Relaxed structures from a DFT study of an O vacancy in amorphous In-Zn oxide (In:Zn = 1:1)

They can include metastable forms and reference structures, such as a clean host or a free molecule. Learned potentials proposed many of the starting structures, and made any amorphous part.

A periodic cell (In36O89Zn36, charge +2), relaxed in r2SCAN:
161
Lattice="12.8171 0 0 0 12.8171 0 0 0 12.8171" pbc="T T T"
O 12.73 1.183 0.098
In 1.84 2.322 0.214
O 11.538 6.044 0.302
O 12.612 9.039 0.425
O 3.997 2.597 0.508
O 4.444 10.77 0.526
In 7.966 2.23 0.551
O 9.768 3.332 0.591
Zn 7.718 7.127 0.594
In 5.466 4.485 0.947
O 7.359 9.054 0.863
Zn 11.088 10.114 0.887
O 1.22 11.511 1.012
In 6.34 11.696 0.951
In 3.161 12.319 1.048
O 1.961 6.92 1.082
Zn 0.063 7.18 1.16
O 0.963 3.969 1.393
Zn 2.57 5.105 1.503
Zn 9.567 12.605 1.493
O 6.572 6.065 1.574
In 10.077 4.964 1.695
In 4.334 9.02 1.726
Zn 1.086 9.686 1.669
O 11.309 11.892 1.9
In 0.24 0.303 2.123
O 2.235 1.151 2.068
O 6.458 2.838 2.083
O 9.191 6.848 2.182
O 8.036 11.505 2.163
O 4.9 12.699 2.329
In 4.438 2.047 2.479
O 4.053 4.482 2.604
O 10.313 9.412 2.636
In 8.14 9.424 2.703
O 8.83 1.344 2.752
O 2.591 9.53 2.828
O 0.094 7.998 3
O 11.481 5.192 3.23
Zn 7.541 5.926 3.244
O 5.663 9.643 3.175
O 8.725 4.393 3.432
In 10.927 7.473 3.351
O 12.327 1.758 3.524
In 0.326 3.837 3.511
Zn 7.642 2.769 3.65
In 11.305 10.911 3.788
Zn 8.139 12.655 3.826
Zn 10.412 1.518 3.944
Zn 1.787 7.884 3.909
Zn 5.123 11.474 3.89
O 0.465 11.754 3.996
O 4.136 2.174 4.432
O 1.865 5.014 4.545
In 4.036 5.33 4.474
Zn 2.055 10.662 4.526
O 6.177 6.365 4.566
O 3.575 7.413 4.632
Zn 5.675 8.239 4.555
O 10.008 12.403 4.566
O 7.993 8.874 4.668
O 6.736 11.984 4.893
In 10.152 4.81 5.032
Zn 0.167 0.514 5.145
Zn 3.308 0.681 5.215
O 10.331 6.891 5.215
O 3.65 11.608 5.199
O 7.013 2.037 5.435
O 10.053 2.701 5.435
O 12.334 3.966 5.557
O 1.443 9.091 5.586
O 11.103 9.915 5.576
O 1.655 1.428 5.795
Zn 7.174 10.316 5.787
Zn 5.22 2.639 5.916
O 5.485 9.31 6.215
O 4.925 4.533 6.279
In 9.422 8.451 6.295
O 8.397 4.842 6.39
In 1.057 5.024 6.514
Zn 6.976 0.227 6.574
In 6.71 5.975 6.599
In 3.231 8.183 6.603
In 10.224 11.889 6.649
O 11.868 0.439 6.762
In 8.416 2.815 6.812
In 12.582 9.353 6.923
In 11.652 2.555 6.977
O 8.724 10.425 6.99
Zn 4.556 11.063 7.008
O 4.243 1.447 7.218
O 8.816 0.583 7.268
O 2.296 6.48 7.439
O 7.796 7.639 7.497
O 5.036 6.879 7.654
In 2.18 1.669 7.753
O 10.936 8.212 7.794
O 3.332 9.827 7.816
O 6.205 11.711 7.772
O 2.194 3.804 7.994
Zn 6.035 8.661 7.956
In 3.894 5.06 8.095
O 12.408 5.08 8.057
O 11.553 10.989 8.208
O 10.072 2.995 8.257
O 0.2 2.07 8.592
O 7.165 2.454 8.565
O 0.793 8.671 8.584
Zn 5.279 1.918 8.742
Zn 7.807 10.936 8.68
O 1.918 12.682 8.875
In 12.553 12.723 9.016
In 11.906 6.846 9.09
In 9.087 1.348 9.274
Zn 10.667 9.624 9.312
Zn 1.877 7.17 9.382
In 2.064 10.272 9.413
In 8.396 7.29 9.542
O 4.812 3.747 9.581
In 0.594 3.932 9.591
O 6.957 5.779 9.613
O 8.743 9.448 9.708
Zn 5.339 6.805 9.823
Zn 10.187 4.148 9.86
O 10.09 6.053 9.899
O 6.003 8.606 9.899
O 8.319 12.347 9.991
O 3.532 6.203 10.073
In 7.031 3.828 10.208
Zn 3.318 0.041 10.34
O 10.966 0.62 10.264
O 5.082 0.907 10.382
O 3.713 11.005 10.391
O 0.61 6.001 10.477
O 11.452 8.354 10.612
O 0.394 11.129 10.603
O 8.908 2.889 10.744
Zn 6.625 12.635 10.847
O 2.063 8.589 10.937
O 11.779 3.712 11.022
Zn 3.576 4.264 11.004
O 1.774 3.592 11.337
Zn 0.2 9.213 11.342
Zn 9.852 12.187 11.288
In 4.909 9.738 11.367
Zn 10.553 6.986 11.728
O 6.642 10.891 11.742
O 8.642 7.457 11.761
In 8.263 9.56 11.796
Zn 0.74 12.331 12.041
O 2.521 0.473 12.058
Zn 5.181 1.877 12.052
In 10.961 2.101 12.059
In 2.947 7.061 12.066
O 6.503 3.45 12.184
Zn 0.083 4.894 12.203
O 9.921 10.64 12.33
O 6.617 0.675 12.727
O 9.461 0.754 12.681
O 3.817 5.229 12.664
O 4.611 8.137 12.706

A periodic cell (In36O89Zn36, charge +2), relaxed in HSE06:
161
Lattice="12.8171 0 0 0 12.8171 0 0 0 12.8171" pbc="T T T"
O 12.753 1.169 0.129
In 1.835 2.328 0.268
In 7.975 2.331 0.285
O 11.558 6.016 0.27
O 12.592 9.049 0.425
O 3.98 2.599 0.525
O 4.493 10.832 0.534
O 9.792 3.343 0.552
Zn 7.803 7.147 0.626
In 5.479 4.518 0.94
O 7.433 9.065 0.873
Zn 11.07 10.151 0.899
In 6.376 11.789 0.931
O 1.924 6.874 1.032
O 1.254 11.506 1.019
In 3.18 12.348 1.045
Zn 0.043 7.183 1.153
O 1.03 3.899 1.524
Zn 2.58 5.094 1.51
O 6.635 6.05 1.543
Zn 1.097 9.676 1.636
Zn 9.589 12.74 1.569
In 10.115 4.927 1.716
In 4.359 9.1 1.725
O 11.305 11.909 1.923
O 6.511 2.841 1.984
O 2.24 1.112 2.082
In 0.262 0.275 2.155
O 9.263 6.812 2.154
O 8.039 11.556 2.156
O 4.942 12.732 2.316
In 4.516 2.066 2.458
O 4.104 4.53 2.611
O 10.318 9.425 2.644
In 8.145 9.494 2.712
O 2.593 9.502 2.808
O 8.905 1.342 2.854
O 0.075 7.955 3.001
Zn 7.532 5.921 3.24
O 5.675 9.646 3.186
O 11.485 5.136 3.261
O 8.728 4.404 3.432
In 10.911 7.479 3.36
O 12.345 1.719 3.549
Zn 7.672 2.757 3.571
In 0.347 3.8 3.553
In 11.304 10.905 3.804
Zn 1.772 7.9 3.916
Zn 5.165 11.501 3.882
Zn 8.174 12.66 3.872
Zn 10.454 1.514 4.043
O 0.457 11.734 4.011
O 4.168 2.168 4.391
In 4.022 5.344 4.485
Zn 2.067 10.668 4.517
O 1.883 5.001 4.58
O 6.173 6.392 4.566
Zn 5.578 8.243 4.572
O 8.073 8.899 4.648
O 10.038 12.378 4.616
O 3.556 7.421 4.691
O 6.765 11.974 4.911
In 10.127 4.81 5.025
Zn 0.152 0.505 5.172
Zn 3.328 0.692 5.193
O 10.32 6.876 5.209
O 3.671 11.609 5.17
O 7.024 2.044 5.414
O 10.061 2.738 5.493
O 12.387 3.884 5.568
O 1.437 9.108 5.587
O 11.119 9.888 5.577
O 1.671 1.371 5.8
Zn 7.218 10.293 5.773
Zn 5.23 2.653 5.887
O 5.54 9.329 6.208
O 4.905 4.544 6.271
In 9.431 8.442 6.296
O 8.364 4.843 6.386
In 1.059 4.974 6.521
Zn 6.983 0.223 6.587
In 6.697 5.995 6.583
In 3.131 8.175 6.647
In 10.228 11.894 6.681
O 11.85 0.461 6.793
In 8.392 2.824 6.808
In 12.575 9.364 6.929
In 11.626 2.58 7.038
O 8.751 10.418 7.001
Zn 4.587 11.04 6.967
O 4.227 1.471 7.191
O 8.817 0.587 7.283
O 2.259 6.448 7.453
O 7.797 7.633 7.498
In 2.17 1.648 7.738
O 5.021 6.859 7.659
O 10.963 8.18 7.774
O 3.415 9.79 7.85
O 6.202 11.724 7.798
O 2.181 3.781 8.012
O 12.358 4.99 8.017
Zn 5.994 8.65 7.953
In 3.871 5.055 8.083
O 11.546 10.984 8.216
O 10.02 2.989 8.299
O 7.125 2.461 8.536
O 0.872 8.727 8.52
O 0.203 2.045 8.605
Zn 5.241 1.907 8.73
Zn 7.819 10.94 8.673
O 1.91 12.682 8.872
In 11.816 6.745 9.036
In 12.548 12.706 9.031
In 9.062 1.351 9.282
Zn 10.662 9.584 9.306
Zn 1.817 7.164 9.4
In 2.091 10.246 9.418
O 4.75 3.751 9.571
In 0.571 3.892 9.577
O 6.921 5.798 9.634
In 8.353 7.294 9.554
O 8.733 9.434 9.706
Zn 5.298 6.817 9.814
Zn 10.112 4.111 9.931
O 10.025 6.021 9.888
O 5.977 8.611 9.904
O 8.313 12.358 9.992
In 6.941 3.843 10.142
O 3.496 6.208 10.086
Zn 3.292 0.024 10.345
O 10.962 0.634 10.269
O 5.046 0.905 10.368
O 0.535 5.96 10.37
O 3.676 10.986 10.46
O 11.479 8.291 10.554
O 0.413 11.132 10.602
O 8.768 2.864 10.776
Zn 6.599 12.635 10.808
O 2.021 8.551 10.937
O 11.741 3.67 10.998
Zn 3.519 4.306 11.011
Zn 0.169 9.213 11.334
Zn 9.833 12.205 11.302
O 1.7 3.648 11.403
In 4.952 9.764 11.376
Zn 10.553 6.98 11.708
O 8.656 7.475 11.749
In 8.294 9.57 11.8
O 6.674 10.905 11.756
Zn 5.14 1.89 12.035
O 2.528 0.501 12.071
In 11.031 2.061 12.089
O 6.418 3.5 12.117
Zn 0.06 4.925 12.104
In 2.971 7.089 12.084
Zn 0.774 12.314 12.057
O 9.999 10.597 12.233
O 6.631 0.723 12.655
O 9.482 0.774 12.689
O 3.836 5.253 12.668
O 4.589 8.202 12.726

A periodic cell (In36O89Zn36, charge +2), relaxed in r2SCAN:
161
Lattice="12.8171 0 0 0 12.8171 0 0 0 12.8171" pbc="T T T"
O 6.62 0.479 0.09
O 12.736 1.276 0.075
In 1.931 2.242 0.166
Zn 6.791 7.353 0.181
O 12.686 9.029 0.398
O 4.29 10.522 0.426
O 11.415 6.212 0.453
O 4.042 2.551 0.573
In 7.961 2.114 0.734
O 9.723 3.37 0.689
O 7.277 9.138 0.843
Zn 11.224 10.186 0.853
In 5.443 4.353 0.966
In 6.252 11.337 1.002
O 0.957 11.516 0.998
Zn 0.212 7.218 1.093
O 2.246 7.179 1.16
In 3.004 12 1.206
O 0.971 4.082 1.316
O 6.793 5.856 1.307
Zn 9.453 12.364 1.312
Zn 2.599 5.184 1.466
In 9.88 5.1 1.699
In 4.02 8.783 1.675
Zn 0.97 9.703 1.82
O 11.241 11.971 1.919
In 0.17 0.39 2.104
O 2.222 1.071 2.057
O 6.383 2.76 2.17
O 8.044 11.348 2.188
O 4.819 12.468 2.3
O 9.146 7.017 2.428
In 4.447 1.77 2.467
O 4.047 4.623 2.59
In 8.343 9.191 2.596
O 10.479 9.418 2.608
O 2.61 10.043 2.687
O 8.749 1.348 2.774
O 0.182 7.963 2.959
O 5.481 9.553 3.004
Zn 7.487 6.01 3.108
O 11.394 5.214 3.228
O 8.636 4.445 3.448
In 11.019 7.478 3.392
O 12.316 1.861 3.543
In 0.253 3.944 3.531
Zn 7.605 2.78 3.706
In 11.267 10.995 3.797
Zn 8.111 12.572 3.751
Zn 10.36 1.547 3.909
Zn 5.026 11.303 3.901
O 0.42 11.815 4.025
Zn 1.605 7.414 4.099
O 4.134 2.053 4.405
In 4.103 5.459 4.425
O 3.555 7.502 4.423
Zn 5.89 8.344 4.443
O 1.732 5.341 4.483
O 6.197 6.426 4.495
Zn 1.986 10.625 4.501
O 7.967 8.95 4.638
O 9.97 12.457 4.594
O 6.66 11.995 4.834
In 10.092 4.869 5.021
Zn 0.204 0.575 5.153
Zn 3.277 0.622 5.275
O 10.428 6.937 5.282
O 3.599 11.553 5.26
O 10.096 2.759 5.421
O 7.012 2.076 5.501
O 1.382 9.009 5.527
O 11.111 9.946 5.573
O 12.38 4.101 5.67
Zn 7.167 10.401 5.813
O 1.674 1.476 5.865
Zn 5.173 2.638 5.876
O 4.933 4.552 6.157
O 5.443 9.264 6.18
In 9.452 8.51 6.294
O 8.433 4.857 6.418
In 3.341 8.313 6.376
Zn 6.986 0.264 6.503
In 6.773 6.002 6.514
In 1.1 5.133 6.606
In 10.247 11.928 6.659
O 11.891 0.486 6.783
In 8.466 2.825 6.84
In 12.599 9.36 6.922
In 11.705 2.588 6.972
O 8.744 10.461 6.989
Zn 4.534 11.083 7.075
O 8.835 0.61 7.286
O 4.282 1.497 7.274
O 2.466 6.595 7.28
O 7.86 7.656 7.486
O 5.189 6.817 7.636
O 3.216 9.846 7.733
O 6.261 11.665 7.655
In 2.228 1.757 7.825
O 10.949 8.28 7.839
Zn 6.085 8.637 7.916
O 2.266 3.894 7.963
In 4 5.066 8.031
O 11.628 11.029 8.193
O 10.144 3.065 8.255
O 12.719 5.324 8.374
O 0.238 2.194 8.613
O 7.27 2.468 8.638
O 0.761 8.635 8.654
Zn 7.833 10.993 8.689
Zn 5.373 1.931 8.784
O 1.929 12.741 8.912
In 12.582 0.002 8.988
Zn 2.19 7.405 9.149
In 11.998 7.041 9.216
In 9.137 1.389 9.295
Zn 10.714 9.709 9.327
In 2.085 10.433 9.377
O 4.969 3.798 9.517
In 8.445 7.33 9.545
O 7.07 5.778 9.748
O 8.804 9.517 9.711
In 0.766 3.99 9.797
Zn 10.322 4.23 9.85
Zn 5.431 6.756 9.81
O 6.008 8.595 9.841
O 3.58 6.221 9.934
O 10.191 6.141 9.97
O 8.326 12.386 10.024
O 3.878 11.061 10.161
O 11 0.639 10.258
In 7.142 3.818 10.305
Zn 3.376 0.063 10.446
O 5.151 0.92 10.426
O 0.423 11.139 10.595
O 11.485 8.453 10.72
O 9.085 2.954 10.753
O 2.283 8.692 10.882
O 2.151 3.042 11.026
Zn 3.732 4.126 10.956
Zn 6.651 12.594 10.97
O 11.88 3.792 11.127
O 0.978 5.938 11.135
Zn 0.355 9.243 11.343
In 4.788 9.651 11.289
Zn 9.888 12.223 11.275
O 8.49 7.513 11.749
O 6.561 10.802 11.696
Zn 10.439 7.092 11.817
In 8.269 9.609 11.779
In 2.85 6.899 11.913
Zn 0.709 12.371 12.037
In 10.908 2.201 12.099
O 2.568 0.293 12.174
Zn 5.246 1.725 12.175
O 6.555 3.286 12.228
Zn 12.761 4.931 12.501
O 9.858 10.752 12.468
O 3.799 5.126 12.602
O 4.78 7.906 12.605
O 9.466 0.784 12.682

A periodic cell (In36O89Zn36, charge +2), relaxed in HSE06:
161
Lattice="12.8171 0 0 0 12.8171 0 0 0 12.8171" pbc="T T T"
O 6.641 0.494 0.085
O 12.737 1.279 0.078
In 1.938 2.231 0.164
Zn 6.843 7.353 0.183
O 11.418 6.189 0.445
O 12.653 9.033 0.397
O 4.324 10.556 0.419
O 4.041 2.546 0.581
In 7.966 2.135 0.73
O 9.72 3.386 0.686
O 7.296 9.144 0.847
Zn 11.194 10.188 0.873
In 5.438 4.354 0.97
In 6.269 11.374 0.984
O 0.975 11.522 0.994
Zn 0.196 7.22 1.094
O 2.224 7.173 1.153
In 3.013 12.014 1.183
O 0.978 4.067 1.346
O 6.759 5.869 1.311
Zn 9.47 12.403 1.332
Zn 2.604 5.181 1.467
In 4.052 8.82 1.648
In 9.9 5.098 1.711
Zn 0.985 9.697 1.775
O 11.252 11.974 1.93
O 2.223 1.059 2.04
In 0.181 0.389 2.097
O 6.387 2.76 2.16
O 8.042 11.362 2.173
O 4.824 12.476 2.277
O 9.156 7.011 2.415
In 4.46 1.767 2.457
O 4.056 4.638 2.602
In 8.321 9.217 2.613
O 10.449 9.434 2.633
O 2.615 10.018 2.656
O 8.759 1.349 2.771
O 0.146 7.944 2.958
O 5.48 9.538 3.008
Zn 7.483 6.011 3.094
O 11.385 5.2 3.25
O 8.631 4.449 3.441
In 10.994 7.489 3.396
O 12.327 1.863 3.536
In 0.246 3.948 3.547
Zn 7.604 2.778 3.701
In 11.27 11.005 3.801
Zn 8.127 12.565 3.751
Zn 10.369 1.558 3.919
Zn 5.045 11.313 3.878
O 0.414 11.821 4.018
Zn 1.589 7.401 4.079
O 4.167 2.006 4.389
In 4.096 5.478 4.425
O 1.72 5.338 4.488
O 6.2 6.43 4.499
O 3.534 7.5 4.459
Zn 5.848 8.342 4.465
Zn 1.987 10.631 4.465
O 7.945 8.964 4.644
O 9.982 12.464 4.597
O 6.674 11.986 4.829
In 10.061 4.878 5.011
Zn 0.202 0.584 5.149
O 3.608 11.54 5.226
Zn 3.281 0.61 5.274
O 10.38 6.942 5.266
O 10.103 2.784 5.424
O 7.016 2.087 5.51
O 1.349 9.028 5.505
O 11.107 9.962 5.566
O 12.422 4.082 5.694
O 1.687 1.439 5.881
Zn 5.161 2.642 5.869
Zn 7.138 10.399 5.851
O 4.904 4.554 6.133
O 5.397 9.215 6.213
In 9.43 8.522 6.285
O 8.424 4.843 6.412
In 3.252 8.348 6.374
Zn 6.994 0.263 6.492
In 6.784 5.994 6.492
In 1.137 5.119 6.614
In 10.249 11.94 6.656
O 11.882 0.505 6.781
In 8.47 2.822 6.841
In 12.587 9.386 6.908
In 11.704 2.598 6.978
O 8.759 10.471 6.985
Zn 4.522 11.068 7.051
O 8.84 0.615 7.288
O 4.285 1.518 7.291
O 2.505 6.591 7.279
O 7.871 7.641 7.497
O 6.271 11.623 7.612
O 5.28 6.71 7.721
O 3.156 9.89 7.706
In 2.228 1.76 7.824
O 10.935 8.302 7.797
Zn 6.063 8.572 7.927
O 2.285 3.89 7.965
In 4.018 5.048 8.033
O 10.144 3.07 8.247
O 11.633 11.044 8.179
O 12.792 5.367 8.395
O 0.242 2.215 8.603
O 7.28 2.481 8.644
O 0.745 8.608 8.6
Zn 7.85 11.003 8.685
Zn 5.371 1.948 8.807
O 1.918 12.765 8.922
In 12.588 0.012 8.974
In 11.947 7.054 9.142
Zn 2.131 7.329 9.17
In 9.149 1.401 9.288
Zn 10.704 9.71 9.302
In 2.069 10.38 9.394
O 4.982 3.807 9.535
In 8.425 7.335 9.565
O 8.799 9.517 9.717
In 0.766 3.989 9.813
Zn 10.317 4.228 9.858
O 7.095 5.791 9.925
O 10.179 6.144 9.932
Zn 5.433 6.72 9.857
O 5.994 8.575 9.853
O 3.573 6.19 9.953
O 8.331 12.409 10.012
O 11.009 0.643 10.239
O 3.842 11.014 10.188
In 7.145 3.81 10.319
Zn 3.374 0.035 10.433
O 5.145 0.905 10.431
O 0.432 11.127 10.586
O 9.087 2.949 10.749
O 11.483 8.43 10.677
O 2.215 8.637 10.854
O 2.145 3.047 11.041
Zn 3.703 4.165 10.951
Zn 6.668 12.61 10.974
O 11.876 3.783 11.126
O 1.021 5.885 11.176
Zn 0.323 9.227 11.339
In 4.835 9.66 11.293
Zn 9.881 12.255 11.277
O 6.591 10.809 11.696
Zn 10.461 7.075 11.793
O 8.526 7.546 11.759
In 8.296 9.622 11.789
In 2.847 6.899 11.928
Zn 0.723 12.365 12.031
In 10.912 2.211 12.107
O 2.575 0.293 12.168
Zn 5.252 1.731 12.176
O 6.56 3.284 12.238
Zn 12.777 4.904 12.515
O 9.872 10.768 12.45
O 3.818 5.138 12.616
O 4.76 7.937 12.608
O 9.476 0.808 12.689

A periodic cell (In36O89Zn36), relaxed in r2SCAN:
161
Lattice="12.8171 0 0 0 12.8171 0 0 0 12.8171" pbc="T T T"
O 6.646 0.515 0.073
O 12.723 1.182 0.065
Zn 6.891 7.314 0.113
In 1.881 2.17 0.209
O 11.294 6.1 0.272
O 1.388 6.186 0.342
O 12.699 8.974 0.399
O 4.438 10.445 0.419
O 3.992 2.563 0.575
In 7.983 2.133 0.714
O 9.754 3.34 0.726
O 7.38 9.106 0.79
Zn 11.304 10.199 0.85
O 0.97 11.433 0.934
In 5.48 4.38 1.038
In 6.318 11.353 0.995
Zn 12.735 7.155 1.122
In 3.051 11.899 1.171
O 6.899 5.854 1.283
Zn 9.501 12.337 1.252
Zn 2.533 4.919 1.393
O 1.114 3.632 1.649
In 9.953 5.113 1.687
In 4.072 8.79 1.849
Zn 1.036 9.637 1.806
O 11.247 11.934 1.932
In 0.212 0.265 2.118
O 2.277 0.892 2.082
O 6.341 2.715 2.162
O 8.101 11.344 2.162
O 4.883 12.463 2.277
In 4.389 1.737 2.459
O 9.251 6.981 2.549
O 10.511 9.399 2.538
O 4.031 4.66 2.611
In 8.376 9.149 2.57
O 2.632 10.177 2.708
O 8.749 1.364 2.81
O 0.258 7.919 2.925
O 5.646 9.597 3.022
Zn 7.497 6.063 3.102
O 8.548 4.404 3.349
O 11.423 5.098 3.287
O 12.254 1.665 3.529
In 0.255 3.751 3.519
In 11.085 7.614 3.6
Zn 7.532 2.747 3.701
Zn 8.139 12.568 3.72
In 11.256 10.947 3.816
Zn 10.345 1.544 3.944
Zn 5.126 11.305 3.883
O 0.384 11.75 4.054
Zn 1.64 7.478 4.199
O 4.069 2.076 4.411
In 4.059 5.515 4.437
O 1.782 5.494 4.539
O 6.183 6.435 4.468
Zn 5.685 8.326 4.48
Zn 2.024 10.69 4.545
O 3.637 7.592 4.604
O 8.148 8.916 4.602
O 9.974 12.397 4.631
In 9.885 4.881 4.899
O 6.731 12.019 4.854
Zn 3.436 0.53 5.249
Zn 0.139 0.628 5.157
O 3.734 11.463 5.237
O 11.246 9.458 5.275
O 10.163 2.858 5.44
O 10.467 6.786 5.373
O 6.967 2.095 5.499
O 0.267 3.38 5.575
O 1.459 9.025 5.556
Zn 7.334 10.367 5.668
Zn 5.138 2.704 5.873
O 1.76 0.71 6.054
O 5.655 9.395 6.117
O 4.854 4.593 6.22
O 8.282 4.827 6.338
In 9.482 8.442 6.277
Zn 6.913 0.275 6.533
In 1.183 4.98 6.531
In 6.658 6.018 6.517
In 3.243 8.178 6.623
In 10.19 12.068 6.718
O 11.807 0.586 6.804
In 8.434 2.834 6.842
In 12.634 9.347 6.876
O 8.842 10.462 6.946
In 11.713 2.736 7.041
Zn 4.665 11.033 6.995
O 8.756 0.675 7.283
O 4.338 1.494 7.251
O 7.855 7.614 7.4
O 2.291 6.493 7.475
O 5.013 6.946 7.497
In 2.266 1.641 7.776
O 11.019 8.22 7.774
Zn 6.05 8.662 7.819
O 3.456 9.795 7.83
O 6.269 11.752 7.779
O 12.346 4.887 7.881
O 2.304 3.791 8.019
O 11.633 10.992 8.047
In 3.975 5.133 8.172
O 10.069 3.042 8.277
O 0.287 2.062 8.604
O 7.22 2.51 8.649
O 0.884 8.752 8.579
Zn 7.839 10.948 8.664
Zn 5.334 1.939 8.818
In 12.606 12.75 8.947
In 11.855 6.735 8.966
O 1.974 12.686 8.989
In 9.094 1.414 9.322
Zn 10.817 9.623 9.274
In 2.117 10.326 9.378
Zn 1.941 7.214 9.462
In 8.289 7.38 9.48
O 4.867 3.752 9.626
In 0.683 3.867 9.607
O 6.909 5.791 9.627
O 6.237 8.659 9.678
O 8.899 9.541 9.667
O 10.023 6.092 9.811
Zn 10.205 4.194 9.886
O 8.371 12.382 9.998
O 3.564 6.183 10.057
Zn 5.388 6.89 10.145
O 11.017 0.646 10.192
O 0.565 5.958 10.206
In 7.042 3.861 10.31
O 3.805 10.989 10.32
Zn 3.395 0.022 10.447
O 5.154 0.898 10.456
O 11.504 8.304 10.586
O 0.363 11.079 10.552
O 8.986 2.952 10.8
Zn 3.601 4.316 11.035
O 2.181 8.554 11.004
Zn 6.728 12.66 10.967
O 11.83 3.803 11.052
In 5.032 9.706 11.211
Zn 9.959 12.234 11.23
O 1.891 3.447 11.302
Zn 0.291 9.13 11.306
Zn 10.402 7.026 11.645
O 8.489 7.503 11.654
In 8.395 9.606 11.749
O 6.719 10.855 11.689
O 5.192 7.749 11.966
Zn 0.709 12.296 11.992
In 10.959 2.224 12.143
Zn 0.084 5.187 12.051
O 2.554 0.282 12.161
Zn 5.232 1.764 12.19
O 6.547 3.315 12.262
In 3.13 7.188 12.355
O 9.957 10.77 12.43
O 9.495 0.786 12.656
O 3.923 5.237 12.71

A periodic cell (In36O89Zn36), relaxed in HSE06:
161
Lattice="12.8171 0 0 0 12.8171 0 0 0 12.8171" pbc="T T T"
O 12.752 1.179 0.096
Zn 6.902 7.339 0.115
In 1.896 2.168 0.231
O 11.288 6.098 0.267
O 1.365 6.193 0.374
O 12.662 9.007 0.429
O 4.493 10.498 0.427
In 7.964 2.253 0.47
O 3.994 2.576 0.581
O 9.752 3.368 0.674
O 7.414 9.135 0.782
Zn 11.236 10.252 0.856
O 1.001 11.445 0.949
In 6.368 11.45 0.942
In 5.453 4.414 1.027
Zn 12.709 7.178 1.127
In 3.077 11.909 1.172
O 6.849 5.887 1.291
Zn 2.516 4.917 1.406
Zn 9.527 12.655 1.497
O 1.138 3.599 1.693
In 9.995 5.098 1.709
In 4.104 8.847 1.826
Zn 1.039 9.645 1.799
O 11.255 11.963 1.953
In 0.252 0.248 2.147
O 2.309 0.875 2.083
O 6.401 2.722 2.064
O 8.106 11.409 2.143
O 4.932 12.476 2.255
In 4.454 1.732 2.425
O 9.285 6.971 2.529
O 4.038 4.699 2.612
In 8.354 9.222 2.57
O 10.484 9.444 2.553
O 2.644 10.177 2.697
O 8.845 1.315 2.851
O 0.209 7.902 2.951
O 5.652 9.566 3.045
Zn 7.512 6.074 3.085
O 8.564 4.411 3.338
O 11.419 5.001 3.304
In 0.256 3.71 3.545
O 12.283 1.633 3.551
Zn 7.581 2.727 3.614
In 11.034 7.673 3.613
In 11.271 10.944 3.833
Zn 8.156 12.553 3.785
Zn 5.158 11.305 3.865
Zn 10.391 1.531 4.043
O 0.393 11.727 4.062
Zn 1.597 7.452 4.222
O 4.142 2.05 4.362
In 4.045 5.513 4.447
O 6.182 6.442 4.459
Zn 5.587 8.306 4.507
Zn 2.049 10.673 4.546
O 1.777 5.474 4.566
O 3.606 7.573 4.646
O 8.234 8.94 4.586
O 10.004 12.37 4.676
In 9.882 4.878 4.896
O 6.744 11.993 4.881
Zn 3.457 0.547 5.249
Zn 0.146 0.594 5.188
O 3.754 11.472 5.213
O 11.26 9.455 5.289
O 10.451 6.782 5.355
O 7.013 2.085 5.453
O 10.175 2.874 5.481
O 0.252 3.361 5.597
O 1.446 9.022 5.569
Zn 7.361 10.328 5.668
Zn 5.18 2.696 5.835
O 1.78 0.733 6.036
O 5.69 9.393 6.116
O 4.848 4.579 6.197
O 8.269 4.818 6.323
In 9.492 8.429 6.295
Zn 6.94 0.261 6.548
In 1.169 4.948 6.545
In 6.659 6.02 6.487
In 3.176 8.155 6.659
O 11.809 0.579 6.829
In 8.431 2.833 6.832
In 10.205 12.053 6.754
In 12.63 9.336 6.894
O 8.864 10.452 6.954
Zn 4.684 11.009 6.962
In 11.705 2.728 7.078
O 4.319 1.507 7.211
O 8.778 0.672 7.288
O 4.996 6.92 7.448
O 7.858 7.596 7.394
O 2.263 6.462 7.474
In 2.252 1.635 7.765
O 11.043 8.187 7.771
Zn 6.007 8.621 7.819
O 3.489 9.771 7.834
O 6.268 11.75 7.794
O 12.333 4.86 7.885
O 2.288 3.772 8.026
In 3.961 5.123 8.142
O 11.637 10.979 8.071
O 10.048 3.036 8.302
O 0.283 2.048 8.619
O 7.195 2.502 8.6
O 0.933 8.759 8.555
Zn 7.848 10.94 8.659
Zn 5.302 1.937 8.784
In 11.81 6.677 8.968
O 1.964 12.688 8.976
In 12.601 12.738 8.98
In 9.086 1.416 9.322
Zn 10.807 9.584 9.29
In 2.13 10.294 9.381
Zn 1.917 7.185 9.507
In 8.256 7.375 9.479
O 4.836 3.747 9.596
In 0.674 3.839 9.623
O 6.876 5.809 9.623
O 8.881 9.506 9.646
O 6.209 8.656 9.678
O 9.984 6.066 9.814
Zn 10.159 4.162 9.943
O 3.562 6.16 10
O 8.372 12.396 9.989
O 11.016 0.663 10.215
In 6.978 3.872 10.228
O 0.534 5.918 10.195
Zn 5.354 6.897 10.168
O 5.114 0.896 10.419
O 3.774 10.953 10.366
Zn 3.37 12.811 10.438
O 11.526 8.25 10.563
O 0.399 11.078 10.558
O 8.868 2.936 10.804
Zn 6.693 12.662 10.895
Zn 3.563 4.365 11.02
O 2.15 8.508 11.041
O 11.809 3.777 11.062
In 5.058 9.711 11.222
O 1.877 3.442 11.319
Zn 0.266 9.134 11.334
Zn 9.925 12.262 11.274
Zn 10.381 7.021 11.64
O 8.476 7.517 11.64
In 8.409 9.614 11.734
O 6.739 10.87 11.67
Zn 0.07 5.207 12.049
O 5.178 7.767 11.975
Zn 0.745 12.284 12.01
Zn 5.192 1.796 12.136
O 2.577 0.294 12.172
In 11.024 2.195 12.173
O 6.464 3.389 12.188
O 10.072 10.666 12.243
In 3.115 7.242 12.465
O 9.519 0.814 12.678
O 3.891 5.27 12.708
O 6.657 0.58 12.799
